Relaxed structures: P-6m2 NbN(10-10) on I-4 Cu2ZnSnSe4(100)

8 cells of NbN(10-10) on 1 of Cu2ZnSnSe4(100), with [1-210] along [010]; the film is strained by −1.4% and −3.7% in the plane and +1.5% along its normal. The learned potential PET-MAD placed the film on the substrate, for up to three pairs of terminations. DFT then relaxed up to 6 Å on each side of the interface, with the rest of the substrate held and the rest of the film rigid, and the same atoms of each slab alone.

The interface (16 Cu, 40 N, 40 Nb, 32 Se, 8 Sn and 8 Zn atoms), relaxed in r2SCAN+rVV10:
144
Lattice="5.6784 0 0 0 11.3305 0 0 0 50.4" pbc="T T F"
Se 0.955 10.595 7.496
Se 4.841 0.908 7.623
Sn 0.591 3.031 8.706
Zn 2.81 0.097 9.008
Cu 0.47 9.152 9.227
Cu 2.75 5.533 9.869
Se 1.232 7.155 10.292
Se 4.369 4.069 10.402
Se 4.255 9.961 10.378
Se 1.506 1.418 10.576
Zn 5.605 5.606 11.821
Cu 5.67 11.322 11.791
Cu 2.875 2.86 11.868
Sn 2.828 8.493 11.879
Se 4.205 1.359 13.17
Se 1.518 4.307 13.215
Se 1.321 9.972 13.322
Se 4.312 7.024 13.367
Zn 2.839 0 14.688
Sn 0 2.833 14.688
Cu 2.839 5.665 14.688
Cu 0 8.498 14.688
Se 1.366 7.024 16.01
Se 4.357 9.972 16.055
Se 1.473 1.359 16.206
Se 4.161 4.307 16.161
Cu 0 0 17.527
Cu 2.839 2.833 17.527
Zn 0 5.665 17.527
Sn 2.839 8.498 17.527
Se 4.205 1.359 18.849
Se 1.518 4.307 18.894
Se 4.312 7.024 19.045
Se 1.321 9.972 19
Zn 2.839 0 20.367
Sn 0 2.833 20.367
Cu 2.839 5.665 20.367
Cu 0 8.498 20.367
Se 1.366 7.024 21.688
Se 4.357 9.972 21.733
Se 4.161 4.307 21.839
Se 1.473 1.359 21.884
Cu 0 0 23.206
Cu 2.839 2.833 23.206
Zn 0 5.665 23.206
Sn 2.839 8.498 23.206
Se 4.205 1.359 24.527
Se 1.518 4.307 24.572
Se 4.315 7.029 24.711
Se 1.328 9.982 24.686
Cu 2.806 5.706 26.02
Cu 0.016 8.477 26.038
Zn 2.949 11.27 26.029
Sn 0.017 2.811 26.052
Se 1.431 7.116 27.405
Se 4.189 4.389 27.477
Se 4.226 9.793 27.455
Se 1.631 1.374 27.586
Cu 0.291 10.993 28.277
Cu 2.59 3.27 28.703
Zn 5.626 5.948 28.838
Sn 2.116 9.174 29.023
Se 0.778 3.936 29.977
Se 3.608 6.913 29.95
N 1.169 4.313 31.821
N 1.137 7.168 31.847
N 4.001 7.162 31.809
N 3.99 9.979 31.849
N 1.169 1.47 31.881
N 3.996 1.483 31.875
N 3.997 4.331 31.88
N 1.157 9.983 31.888
Nb 2.583 0.077 32.523
Nb 5.418 0.076 32.512
Nb 2.611 2.872 32.527
Nb 5.406 2.871 32.515
Nb 2.587 5.738 32.52
Nb 5.423 5.738 32.546
Nb 2.556 8.604 32.54
Nb 5.436 8.605 32.526
N 2.572 4.325 34.243
N 5.422 4.322 34.247
N 2.579 7.154 34.243
N 5.411 7.152 34.245
N 2.579 1.49 34.264
N 5.415 1.491 34.259
N 2.577 9.987 34.265
N 5.414 9.989 34.261
Nb 1.155 0.074 35.133
Nb 3.997 0.074 35.134
Nb 1.156 2.905 35.128
Nb 3.996 2.907 35.13
Nb 1.156 5.74 35.126
Nb 3.993 5.736 35.126
Nb 1.155 8.571 35.132
Nb 3.995 8.571 35.131
N 1.158 1.489 36.845
N 3.997 1.489 36.845
N 1.158 4.322 36.845
N 3.997 4.322 36.845
N 1.158 7.155 36.845
N 3.997 7.155 36.845
N 1.158 9.987 36.845
N 3.997 9.987 36.845
Nb 2.574 0.073 37.722
Nb 5.413 0.073 37.722
Nb 2.574 2.906 37.722
Nb 5.413 2.906 37.722
Nb 2.574 5.739 37.722
Nb 5.413 5.739 37.722
Nb 2.574 8.571 37.722
Nb 5.413 8.571 37.722
N 2.571 1.489 39.439
N 5.41 1.489 39.439
N 2.571 4.322 39.439
N 5.41 4.322 39.439
N 2.571 7.155 39.439
N 5.41 7.155 39.439
N 2.571 9.987 39.439
N 5.41 9.987 39.439
Nb 1.152 0.074 40.32
Nb 3.991 0.074 40.32
Nb 1.152 2.906 40.32
Nb 3.991 2.906 40.32
Nb 1.152 5.739 40.32
Nb 3.991 5.739 40.32
Nb 1.152 8.572 40.32
Nb 3.991 8.572 40.32
N 1.151 1.49 42.005
N 3.991 1.49 42.005
N 1.151 4.322 42.005
N 3.991 4.322 42.005
N 1.151 7.155 42.005
N 3.991 7.155 42.005
N 1.151 9.988 42.005
N 3.991 9.988 42.005
Nb 2.572 0.077 42.911
Nb 5.412 0.077 42.911
Nb 2.572 2.91 42.911
Nb 5.412 2.91 42.911
Nb 2.572 5.742 42.911
Nb 5.412 5.742 42.911
Nb 2.572 8.575 42.911
Nb 5.412 8.575 42.911

The strained slab of P-6m2 NbN(10-10) alone (40 N and 40 Nb atoms), relaxed in r2SCAN+rVV10:
80
Lattice="5.6784 0 0 0 11.3305 0 0 0 25.6" pbc="T T F"
N 1.162 1.494 7.275
N 4.002 1.495 7.276
N 1.162 4.327 7.276
N 4.002 4.328 7.275
N 1.162 7.16 7.275
N 4.002 7.16 7.275
N 1.162 9.993 7.275
N 4.002 9.992 7.275
Nb 2.583 0.08 7.911
Nb 5.422 0.08 7.911
Nb 2.583 2.913 7.911
Nb 5.422 2.913 7.911
Nb 2.583 5.745 7.911
Nb 5.422 5.745 7.911
Nb 2.583 8.578 7.911
Nb 5.422 8.578 7.911
N 2.584 1.494 9.675
N 5.423 1.494 9.675
N 2.584 4.326 9.675
N 5.423 4.326 9.675
N 2.584 7.159 9.675
N 5.423 7.159 9.675
N 2.584 9.992 9.675
N 5.423 9.992 9.675
Nb 1.165 0.078 10.542
Nb 4.004 0.078 10.542
Nb 1.165 2.91 10.542
Nb 4.004 2.91 10.542
Nb 1.165 5.743 10.542
Nb 4.004 5.743 10.542
Nb 1.165 8.575 10.542
Nb 4.004 8.575 10.542
N 1.167 1.494 12.26
N 4.006 1.494 12.26
N 1.167 4.327 12.26
N 4.006 4.327 12.26
N 1.167 7.16 12.26
N 4.006 7.16 12.26
N 1.167 9.992 12.26
N 4.006 9.992 12.26
Nb 2.583 0.078 13.136
Nb 5.422 0.078 13.136
Nb 2.583 2.911 13.136
Nb 5.422 2.911 13.136
Nb 2.583 5.744 13.136
Nb 5.422 5.744 13.136
Nb 2.583 8.576 13.136
Nb 5.422 8.576 13.136
N 2.58 1.494 14.853
N 5.419 1.494 14.853
N 2.58 4.327 14.853
N 5.419 4.327 14.853
N 2.58 7.16 14.853
N 5.419 7.16 14.853
N 2.58 9.992 14.853
N 5.419 9.992 14.853
Nb 1.16 0.079 15.734
Nb 3.999 0.079 15.734
Nb 1.16 2.911 15.734
Nb 3.999 2.911 15.734
Nb 1.16 5.744 15.734
Nb 3.999 5.744 15.734
Nb 1.16 8.576 15.734
Nb 3.999 8.576 15.734
N 1.16 1.495 17.419
N 3.999 1.495 17.419
N 1.16 4.327 17.419
N 3.999 4.327 17.419
N 1.16 7.16 17.419
N 3.999 7.16 17.419
N 1.16 9.993 17.419
N 3.999 9.993 17.419
Nb 2.581 0.082 18.326
Nb 5.42 0.082 18.326
Nb 2.581 2.915 18.326
Nb 5.42 2.915 18.326
Nb 2.581 5.747 18.326
Nb 5.42 5.747 18.326
Nb 2.581 8.58 18.326
Nb 5.42 8.58 18.326
